Relaxed structures from a DFT study of these cases:
- interstitial B in OsAl (Pm-3m)
- a neutral Al vacancy in OsAl (Pm-3m); reconstructed, with one Os atom moved from its own site to a site of Al
- B trapped at a vacancy of Al in OsAl (Pm-3m)
- a neutral Os vacancy in OsAl (Pm-3m)
- B trapped at a vacancy of Os in OsAl (Pm-3m)
- B migration by the interstitial mechanism in OsAl (Pm-3m)

They can include metastable forms, forms that only their symmetry keeps from distorting, and reference structures, such as a clean host or a free molecule. Many lattices were held, and may come from another functional. Learned potentials proposed many of the starting structures, and made any amorphous part.

A perfect crystal (OsAl), loosely relaxed in PBEsol with the lattice free:
{"group": "Pm-3m", "cell": {"a": 2.995}, "sites": [["Al", "1b", 0.5, 0.5, 0.5], ["Os", "1a", 0, 0, 0]]}

A perfect crystal (OsAl), loosely relaxed in RPBE with the lattice free:
{"group": "Pm-3m", "cell": {"a": 3.033}, "sites": [["Al", "1b", 0.5, 0.5, 0.5], ["Os", "1a", 0, 0, 0]]}

A perfect crystal (OsAl), loosely relaxed in r2SCAN+rVV10 with the lattice free:
{"group": "Pm-3m", "cell": {"a": 2.994}, "sites": [["Al", "1b", 0.5, 0.5, 0.5], ["Os", "1a", 0, 0, 0]]}

A perfect crystal (Os), loosely relaxed in r2SCAN+rVV10 with the lattice free:
{"group": "P6_3/mmc", "cell": {"a": 2.736, "c": 4.317}, "sites": [["Os", "2c", "1/3", "2/3", 0.25]]}

A perfect crystal (OsAl), loosely relaxed in r2SCAN with the lattice free:
{"group": "Pm-3m", "cell": {"a": 2.998}, "sites": [["Al", "1b", 0.5, 0.5, 0.5], ["Os", "1a", 0, 0, 0]]}

A supercell (54 Al, 1 B and 54 Os atoms), relaxed in r2SCAN:
109
Lattice="8.9931 0 8.9931 0 8.9931 8.9931 0 -8.9931 8.9931" pbc="T T T"
Al 1.499 -1.522 4.52
Al 1.499 1.499 4.571
Os 3.01 -0.012 6.009
Al 1.498 -4.504 7.47
Al 1.499 -1.505 7.501
Al 4.496 -1.499 7.517
Al 1.499 1.499 7.486
Al 4.503 1.499 7.501
Al 1.499 4.503 7.501
Os 0.034 -8.959 8.994
B 1.498 -7.494 8.994
Os 0.035 -6.031 8.994
Os 2.963 -6.03 8.994
Os 0.01 -3.017 8.993
Os 2.988 -3.017 8.994
Os 5.995 -2.998 8.993
Os 0.006 0.006 8.994
Os 2.992 0.005 8.994
Os 6.014 0.009 8.993
Os 0.005 2.992 8.994
Os 2.993 2.993 8.994
Os 0.009 6.014 8.993
Al 1.499 -4.504 10.518
Al 4.497 -4.496 10.482
Al 1.499 -1.505 10.486
Al 4.496 -1.499 10.47
Al 7.493 -1.5 10.482
Al 1.499 1.499 10.501
Al 4.503 1.499 10.486
Al 7.5 1.499 10.518
Al 1.499 4.503 10.486
Al 4.496 4.496 10.47
Al 1.499 7.501 10.518
Al 1.499 -7.495 10.953
Os 5.991 -5.989 11.985
Os 3.004 -3.002 11.985
Os 5.995 -2.998 11.967
Os 8.986 -2.994 11.985
Os 3.01 -0.012 11.978
Os 6 -0.007 11.985
Os 3.01 3.01 11.979
Os 5.999 3.005 11.985
Os 3.004 5.999 11.985
Os 3.043 -5.95 12.059
Os 8.948 -0.045 12.059
Os 8.948 3.043 12.059
Os 3.043 8.948 12.059
Al 1.499 1.499 13.417
Al 4.519 -7.494 13.513
Al 1.499 -4.474 13.513
Al 4.526 -4.467 13.513
Al 7.465 -4.467 13.467
Al 1.499 -1.521 13.468
Al 4.526 -1.528 13.467
Al 7.465 -1.528 13.514
Al 4.519 1.499 13.468
Al 7.472 1.499 13.513
Al 1.499 4.519 13.468
Al 4.526 4.526 13.467
Al 7.465 4.526 13.513
Al 4.526 7.465 13.514
Os 8.948 -5.95 14.921
Os 3.043 -0.045 14.921
Os 3.042 3.043 14.921
Os 3.01 -5.983 15.002
Os 6 -5.989 14.996
Os 3.004 -2.993 14.996
Os 5.996 -2.997 15.013
Os 8.987 -3.002 14.996
Os 5.991 -0.006 14.996
Os 8.981 -0.012 15.002
Os 5.991 3.004 14.996
Os 8.981 3.01 15.002
Os 3.004 5.991 14.996
Os 5.995 5.995 15.013
Os 8.986 5.999 14.996
Os 5.999 8.986 14.996
Al 1.499 1.499 16.027
Al 7.501 -7.495 16.462
Al 4.496 -4.497 16.51
Al 7.494 -4.496 16.498
Al 1.498 -1.492 16.462
Al 4.497 -1.499 16.498
Al 7.495 -1.498 16.51
Al 4.489 1.499 16.462
Al 7.488 1.499 16.494
Al 4.497 4.497 16.498
Al 7.494 4.496 16.51
Al 7.493 7.493 16.498
Os 6.014 -6.005 17.987
Os 2.988 -2.979 17.987
Os 5.996 -2.997 17.987
Os 2.963 0.034 17.987
Os 5.977 0.01 17.987
Os 5.976 2.988 17.987
Al 7.494 -4.496 19.475
Al 4.497 -1.5 19.475
Al 7.495 -1.498 19.463
Al 4.489 1.499 19.511
Al 7.488 1.499 19.479
Al 7.494 4.496 19.463
Os 5.995 -2.998 20.96
Os 8.986 -3.002 20.978
Os 5.991 -0.007 20.978
Os 8.981 -0.012 20.972
Os 8.981 3.01 20.972
Al 7.465 -1.528 22.46
Al 7.472 1.499 22.461
Os 8.948 -0.045 23.914

A supercell (53 Al and 54 Os atoms), relaxed in r2SCAN:
107
Lattice="8.9931 0 8.9931 0 8.9931 8.9931 0 -8.9931 8.9931" pbc="T T T"
Os 2.977 0 3.021
Os 0.006 2.971 3.022
Os 1.674 1.667 4.337
Al 1.494 -1.538 4.502
Os 0.081 0.076 5.923
Os 0.001 -5.998 5.997
Os 3.002 -0.016 6.008
Os 5.984 -0.011 6.006
Os 2.982 2.977 6.001
Al 1.486 -4.488 7.492
Al 1.498 -1.503 7.492
Al 4.504 -1.522 7.515
Al 1.498 1.492 7.523
Al 4.508 1.485 7.505
Al 1.49 4.503 7.506
Os 0.017 -5.997 9.027
Os 0.002 -2.998 8.994
Os 2.998 -3.016 9.012
Os 5.991 -3.008 9.005
Os 0 -0.005 8.983
Os 3.003 -0.007 8.994
Os 6 -0.004 8.992
Os 8.989 -0.01 9.009
Os 3 2.993 9.003
Os 5.998 2.989 8.996
Os 0.001 5.995 8.993
Os 2.995 5.993 8.996
Al 1.511 -7.488 10.495
Al 1.519 -4.502 10.501
Al 4.48 -4.519 10.52
Al 1.485 -1.497 10.488
Al 4.509 -1.5 10.489
Al 7.48 -1.519 10.494
Al 1.496 1.491 10.501
Al 4.5 1.494 10.5
Al 7.484 1.484 10.492
Al 1.5 4.494 10.5
Al 4.503 4.498 10.495
Al 1.489 7.478 10.492
Os 0.016 -3.031 11.989
Os 3 -2.966 11.991
Os 5.986 -3.013 11.992
Os 8.99 -3.002 11.99
Os 0.001 -0.005 11.996
Os 3 -0.001 11.996
Os 5.997 -0.009 11.99
Os 8.986 -0.013 11.994
Os 0.005 2.995 11.996
Os 2.997 2.991 11.996
Os 5.997 2.995 11.992
Os 3 5.991 11.992
Os 5.999 5.992 11.996
Al 4.509 -7.487 13.479
Al 1.511 -4.49 13.479
Al 4.503 -4.496 13.471
Al 7.495 -4.487 13.505
Al 1.486 -1.503 13.506
Al 4.512 -1.503 13.505
Al 7.498 -1.501 13.494
Al 1.496 1.49 13.495
Al 4.502 1.493 13.492
Al 7.46 1.491 13.495
Al 1.499 4.496 13.493
Al 4.501 4.496 13.488
Al 7.484 4.503 13.498
Al 4.51 7.477 13.498
Os 5.964 -5.996 14.979
Os 3.003 -3.035 14.978
Os 6.002 -2.997 14.996
Os 8.991 -2.994 14.996
Os 3.001 -0.005 14.99
Os 6.005 -0.008 14.996
Os 2.999 2.993 14.986
Os 5.997 3 14.996
Os 8.983 2.997 15.001
Os 3.005 5.993 14.996
Os 6.002 5.995 14.995
Os 8.987 5.979 14.999
Al 7.497 -7.488 16.487
Al 4.523 -4.476 16.516
Al 7.498 -4.512 16.489
Al 1.511 -1.502 16.488
Al 4.487 -1.501 16.489
Al 7.514 -1.485 16.471
Al 1.485 1.479 16.486
Al 4.511 1.479 16.485
Al 7.496 1.493 16.485
Al 4.51 4.504 16.489
Al 7.477 4.498 16.508
Al 7.492 7.487 16.495
Os 6.012 -2.988 17.977
Os 3.002 0.011 18.021
Os 6.001 -0.004 17.987
Os 3 2.994 17.951
Os 5.983 2.992 18.005
Os 8.992 2.997 17.987
Al 7.472 -4.478 19.471
Al 4.522 -1.528 19.471
Al 7.499 -1.5 19.5
Al 4.497 1.513 19.494
Al 7.502 1.479 19.481
Al 7.499 4.503 19.482
Os 5.968 0.011 20.982
Os 6.032 2.994 20.984
Al 7.494 -1.504 22.473
Al 7.496 1.481 22.499
Os 8.984 -0.015 23.994

A supercell (53 Al, 1 B and 54 Os atoms), relaxed in r2SCAN:
108
Lattice="8.9931 0 8.9931 0 8.9931 8.9931 0 -8.9931 8.9931" pbc="T T T"
Os 0.09 0.089 3.087
Os 2.909 0.088 3.086
Os 0.091 2.907 3.087
Al 1.5 -1.58 4.497
B 1.505 1.499 4.493
Os 0.091 0.09 5.908
Os 2.909 0.089 5.909
Os 0.09 2.907 5.909
Os 2.909 2.908 5.909
Os 0.001 -5.996 5.997
Os 3.005 -2.992 6.002
Os 5.99 -0.006 6.002
Al 1.5 -4.496 7.494
Al 1.5 -1.488 7.484
Al 4.479 -1.48 7.475
Al 4.486 1.498 7.484
Al 1.5 4.485 7.484
Al 1.5 1.498 7.573
Os 3.005 -5.99 8.999
Os 3.002 -2.998 8.994
Os 5.997 -2.998 8.994
Os 3.005 -0.007 8.99
Os 5.997 -0.003 8.994
Os 8.988 -0.007 8.999
Os 3.005 3.003 8.99
Al 1.5 -7.495 10.415
Al 1.5 -4.508 10.505
Al 4.479 -4.516 10.514
Al 1.5 -1.501 10.495
Al 4.501 -1.503 10.492
Al 7.514 -1.481 10.514
Al 1.5 1.498 10.495
Al 4.499 1.498 10.495
Al 7.507 1.498 10.505
Al 1.5 4.497 10.495
Al 4.501 4.499 10.492
Al 1.5 7.505 10.504
Os 5.99 -5.99 11.986
Os 3.005 -3.005 11.986
Os 5.997 -2.998 11.994
Os 8.988 -2.992 11.986
Os 0.001 -0.001 11.991
Os 2.999 -0.001 11.991
Os 6.003 -0.007 11.986
Os 0.001 2.997 11.992
Os 2.999 2.997 11.991
Os 6.003 3.003 11.986
Os 3.005 6.001 11.986
Os 5.997 5.995 11.994
Os 2.909 -6.086 12.08
Al 4.578 -7.495 13.491
Al 4.485 -4.51 13.491
Al 7.497 -4.499 13.491
Al 1.5 -4.416 13.491
Al 1.5 -1.501 13.491
Al 4.496 -1.498 13.491
Al 7.508 -1.487 13.491
Al 1.5 1.498 13.491
Al 4.499 1.498 13.491
Al 7.415 1.498 13.491
Al 1.5 4.497 13.491
Al 4.496 4.494 13.491
Al 7.508 4.484 13.491
Al 4.485 7.506 13.491
Os 5.99 -5.99 14.995
Os 3.005 -3.005 14.995
Os 5.997 -2.998 14.987
Os 8.989 -2.992 14.995
Os 0.001 -0.001 14.99
Os 2.999 -0.001 14.99
Os 6.003 -0.007 14.995
Os 2.999 2.997 14.99
Os 6.003 3.003 14.995
Os 5.997 5.995 14.987
Os 8.988 5.988 14.995
Al 7.494 -7.495 16.487
Al 4.479 -4.516 16.468
Al 7.492 -4.494 16.489
Al 1.5 -1.501 16.487
Al 4.501 -1.503 16.489
Al 7.515 -1.48 16.468
Al 1.5 1.498 16.486
Al 4.499 1.498 16.487
Al 7.506 1.498 16.477
Al 4.501 4.499 16.489
Al 7.514 4.477 16.468
Al 7.492 7.49 16.489
Os 5.997 -5.993 17.987
Os 8.989 -5.99 17.992
Os 3.002 -2.999 17.987
Os 5.997 -2.998 17.987
Os 8.992 -2.998 17.987
Os 3.005 -0.007 17.992
Os 5.997 -0.003 17.987
Os 8.988 -0.006 17.983
Os 5.997 3 17.987
Os 8.988 3.003 17.983
Os 8.992 5.995 17.987
Al 7.515 -4.516 19.507
Al 4.479 -1.481 19.507
Al 7.492 -1.503 19.485
Al 4.487 1.498 19.498
Al 7.494 1.498 19.488
Al 7.492 4.5 19.485
Os 8.988 -3.005 20.98
Os 5.99 -0.006 20.98
Al 7.497 -1.498 22.484
Al 7.494 1.498 22.484

A supercell (54 Al and 53 Os atoms), relaxed in r2SCAN:
107
Lattice="8.9931 0 8.9931 0 8.9931 8.9931 0 -8.9931 8.9931" pbc="T T T"
Os 0 -2.982 2.981
Os 0 0.001 3.03
Os 2.982 0.001 2.981
Os 0 2.982 2.981
Al 1.51 -1.509 4.499
Al 1.51 1.511 4.499
Os 0 -6.011 6.012
Os 0 -2.995 5.997
Os 0 0.001 6.005
Os 2.995 0 5.997
Os 6.011 0.001 6.012
Os 0 2.996 5.997
Os 0 6.012 6.012
Al 1.511 -4.492 7.487
Al 1.5 -1.5 7.498
Al 4.492 -1.51 7.487
Al 1.5 1.501 7.498
Al 4.492 1.511 7.487
Al 1.511 4.493 7.487
Os 0 -5.964 8.993
Os 2.984 -6.009 8.993
Os 0 -2.994 8.993
Os 2.996 -2.996 8.993
Os 6.009 -2.983 8.993
Os 0 0 8.993
Os 2.995 0.001 8.993
Os 5.964 0 8.993
Os 0 2.995 8.993
Os 2.996 2.997 8.993
Os 6.009 2.984 8.993
Os 0 5.964 8.993
Os 2.984 6.01 8.993
Al 1.486 -7.506 10.473
Al 1.51 -4.492 10.5
Al 4.497 -4.496 10.48
Al 1.5 -1.5 10.488
Al 4.492 -1.51 10.5
Al 7.507 -1.486 10.474
Al 1.5 1.501 10.488
Al 4.493 1.511 10.499
Al 7.506 1.487 10.473
Al 1.511 4.492 10.5
Al 4.497 4.497 10.48
Al 1.486 7.507 10.474
Os 2.997 -5.996 11.989
Os 5.992 -5.992 11.995
Os 0 -2.995 11.989
Os 3.001 -3.001 11.995
Os 5.996 -2.996 11.989
Os 0 0.001 11.982
Os 2.995 0.001 11.989
Os 6.012 0.001 11.974
Os 0 2.996 11.989
Os 3.001 3.001 11.995
Os 5.996 2.998 11.989
Os 2.997 5.997 11.989
Os 5.992 5.993 11.995
Al 4.497 -7.503 13.49
Al 1.489 -4.496 13.489
Al 4.497 -4.496 13.489
Al 7.504 -4.496 13.49
Al 1.51 -1.51 13.487
Al 4.497 -1.488 13.489
Al 7.484 -1.509 13.492
Al 1.51 1.511 13.487
Al 4.497 1.49 13.49
Al 7.483 1.511 13.493
Al 1.489 4.497 13.489
Al 4.497 4.497 13.489
Al 7.504 4.497 13.489
Al 4.497 7.505 13.489
Os 3.001 -5.991 14.984
Os 5.996 -5.995 14.99
Os 2.997 -2.997 14.989
Os 5.992 -3 14.983
Os 0 0 14.956
Os 2.982 0.001 15.005
Os 5.998 0 14.99
Os 2.997 2.998 14.99
Os 5.992 3.002 14.984
Os 3.001 5.993 14.983
Os 5.996 5.997 14.99
Al 7.507 -7.506 16.506
Al 4.497 -4.496 16.499
Al 7.483 -4.492 16.48
Al 1.487 -1.487 16.506
Al 4.501 -1.51 16.48
Al 7.493 -1.5 16.492
Al 1.487 1.487 16.506
Al 4.501 1.511 16.48
Al 7.493 1.501 16.492
Al 4.497 4.497 16.499
Al 7.483 4.493 16.48
Al 7.507 7.507 16.506
Os 5.997 -2.995 17.986
Os 3.029 0 17.986
Os 5.999 0.001 17.986
Os 5.997 2.997 17.986
Al 7.483 -4.492 19.493
Al 4.501 -1.51 19.493
Al 7.493 -1.5 19.481
Al 4.501 1.511 19.492
Al 7.493 1.501 19.48
Al 7.482 4.493 19.492
Os 5.998 0.001 20.982
Al 7.483 -1.509 22.48
Al 7.483 1.511 22.48

A supercell (54 Al, 1 B and 53 Os atoms), relaxed in r2SCAN:
108
Lattice="8.9931 0 8.9931 0 8.9931 8.9931 0 -8.9931 8.9931" pbc="T T T"
Os 0.029 -2.996 3.032
Al 1.533 -1.5 4.514
Al 1.512 1.512 4.51
Os 0.01 -2.998 6.001
Os 3.009 0.008 6.01
Os 0.008 3.009 6.01
Os 2.991 2.991 6.027
Al 1.522 -4.48 7.492
Al 1.504 -1.497 7.495
Al 4.525 -1.489 7.494
Al 1.493 1.493 7.515
Al 4.521 1.487 7.523
Al 1.487 4.521 7.523
Os 2.972 -6.021 8.993
Os 0.013 -5.947 8.993
Os 3.003 -2.977 8.993
Os 5.986 -3.008 8.992
B 8.216 -0.777 8.993
Os 6.219 -0.069 8.993
Os 3.011 -0.014 8.993
Os 2.995 2.995 8.993
Al 1.488 -7.505 10.487
Al 1.521 -4.48 10.493
Al 4.481 -4.513 10.461
Al 1.504 -1.497 10.49
Al 4.525 -1.489 10.491
Al 1.493 1.493 10.47
Al 4.521 1.487 10.462
Al 7.526 1.504 10.512
Al 1.487 4.52 10.462
Al 4.495 4.495 10.46
Al 1.504 7.526 10.512
Al 7.38 -1.614 10.746
Os 2.987 -8.98 11.97
Os 0.013 -6.006 11.97
Os 2.993 -6 11.98
Os 5.995 -5.979 11.988
Os 0.01 -2.998 11.984
Os 3.014 -2.998 11.988
Os 3.009 0.008 11.975
Os 5.997 0.029 12.025
Os 0.008 3.009 11.976
Os 2.991 2.991 11.958
Os 5.988 2.991 11.98
Os 2.991 5.989 11.98
Os 5.977 5.977 11.992
Os 5.93 -3.063 12.054
Os 8.986 -0.006 12.057
Al 4.481 -7.48 13.479
Al 1.513 -4.512 13.479
Al 4.456 -4.537 13.522
Al 7.511 -4.514 13.509
Al 1.534 -1.501 13.471
Al 4.479 -1.482 13.508
Al 7.469 -1.525 13.521
Al 1.512 1.512 13.475
Al 4.481 1.513 13.499
Al 7.492 1.534 13.507
Al 1.513 4.481 13.5
Al 4.456 4.456 13.456
Al 7.51 4.479 13.47
Al 4.479 7.51 13.47
Os 5.93 5.929 14.924
Os 5.989 -6.002 14.998
Os 0.029 -2.996 14.953
Os 2.991 -3.005 14.998
Os 5.977 -3.016 14.986
Os 2.987 0.013 15.009
Os 5.995 0.01 14.994
Os 8.992 -0.001 15.002
Os 0.013 2.987 15.009
Os 2.993 2.993 14.998
Os 5.995 3.014 14.99
Os 3.014 5.995 14.99
Al 7.38 7.38 16.232
Al 7.526 -7.489 16.466
Al 4.494 -4.498 16.518
Al 7.483 -4.489 16.476
Al 1.505 -1.468 16.466
Al 4.504 -1.51 16.476
Al 7.487 -1.506 16.48
Al 1.488 1.488 16.492
Al 4.513 1.521 16.485
Al 7.496 1.504 16.488
Al 4.48 4.48 16.517
Al 7.504 4.525 16.487
Os 6.04 -6.019 17.986
Os 2.974 -2.953 17.986
Os 6.001 -2.992 17.986
Os 8.99 -2.99 17.986
Os 3.046 0.013 17.986
Os 6.003 -0.003 17.986
Os 8.977 -0.016 17.986
Os 6.016 3.003 17.985
Os 8.98 3.011 17.986
Os 8.924 6.218 17.986
Al 7.483 -4.489 19.495
Al 4.504 -1.51 19.495
Al 7.487 -1.506 19.492
Al 4.513 1.522 19.486
Al 7.496 1.503 19.484
Al 7.504 4.525 19.484
Os 5.995 0.01 20.977
Os 8.992 -0.001 20.97
Al 7.468 -1.525 22.451
Al 7.492 1.533 22.465
Os 5.997 0.029 23.946
Os 8.987 -0.006 23.915

A supercell (54 Al, 1 B and 53 Os atoms), relaxed in r2SCAN:
108
Lattice="8.9931 0 8.9931 0 8.9931 8.9931 0 -8.9931 8.9931" pbc="T T T"
Al 1.475 -1.475 4.47
Al 1.489 1.496 4.479
Os 0.002 -2.994 6
Os 2.99 -2.989 6.004
Os 0.004 -0.004 6.016
Os 2.994 -0.002 6
Os 0.006 2.995 5.993
Os 2.997 2.995 5.997
Al 1.477 -4.522 7.524
Al 1.503 -1.503 7.502
Al 4.522 -1.477 7.524
Al 1.503 1.504 7.502
Al 4.519 1.494 7.515
Al 1.506 4.5 7.494
Os 0.003 -2.991 8.992
Os 2.994 -2.993 8.996
Os 2.991 -0.003 8.992
Os 0 2.994 8.994
Os 3.001 2.997 8.988
Os 0.006 6.018 8.99
Os 2.996 5.997 8.996
Os 6.152 0.079 9.078
Al 8.869 0.125 9.123
Os 6.062 2.931 9.068
Al 1.625 -7.448 10.539
Al 1.486 -4.519 10.486
Al 4.497 -4.497 10.483
Al 7.449 -1.625 10.539
Al 1.499 -1.499 10.491
Al 4.519 -1.486 10.486
Al 1.502 1.504 10.49
Al 4.445 1.502 10.487
Al 1.506 4.494 10.491
Al 4.504 4.489 10.481
Al 1.536 7.458 10.538
B 7.268 1.726 10.636
Os 6.08 0.084 11.915
Os 8.914 0.079 11.861
Os 8.91 2.913 11.915
Os 3.005 -5.974 12.013
Os 5.992 -5.992 11.994
Os 0.004 -3.001 11.989
Os 2.997 -2.997 11.985
Os 5.974 -3.004 12.013
Os 3.002 -0.003 11.988
Os 0.002 2.994 11.988
Os 3.008 3.003 11.998
Os 6.032 2.962 11.958
Os 0.007 5.994 11.996
Os 3.007 5.987 12.003
Os 5.991 5.985 11.998
Os 3 8.987 11.996
Al 4.497 -7.497 13.49
Al 1.477 -4.511 13.473
Al 4.49 -4.49 13.494
Al 7.497 -4.497 13.49
Al 1.506 -1.506 13.49
Al 4.512 -1.477 13.473
Al 7.498 -1.488 13.471
Al 1.508 1.503 13.488
Al 4.507 1.49 13.481
Al 7.492 1.502 13.546
Al 1.502 4.499 13.493
Al 4.495 4.498 13.489
Al 7.503 4.487 13.481
Al 4.494 7.492 13.493
Os 5.973 -5.972 14.982
Os 0.002 -2.997 14.987
Os 3.009 -3.009 14.976
Os 5.999 -2.997 14.99
Os 0.004 -0.004 15.002
Os 2.998 -0.002 14.988
Os 5.998 -0.006 14.986
Os 0.007 2.999 14.989
Os 3.008 3.013 14.98
Os 5.988 3.006 14.982
Os 5.981 5.985 14.98
Os 5.995 8.987 14.989
Al 7.443 -7.442 16.373
Al 4.506 -4.506 16.512
Al 7.5 -4.518 16.508
Al 1.532 -1.531 16.46
Al 4.493 -1.505 16.488
Al 7.49 -1.502 16.495
Al 1.538 1.546 16.455
Al 4.497 1.501 16.486
Al 7.489 1.505 16.494
Al 4.491 4.503 16.495
Al 7.493 4.497 16.486
Al 7.447 7.455 16.455
Os 5.996 -3.001 17.981
Os 2.975 -0.006 17.983
Os 6 0 17.987
Os 8.992 0.002 17.986
Os 2.998 2.999 17.981
Os 5.997 2.997 17.983
Os 5.995 5.996 17.981
Os 8.915 -6.152 18.072
Al 7.491 -4.444 19.48
Al 4.5 -1.506 19.484
Al 7.49 -1.502 19.483
Al 4.499 1.505 19.487
Al 7.491 1.503 19.481
Al 7.489 4.494 19.487
Os 5.999 -0.001 20.981
Os 8.992 0.002 20.973
Al 7.491 -1.507 22.481
Al 7.487 1.506 22.48
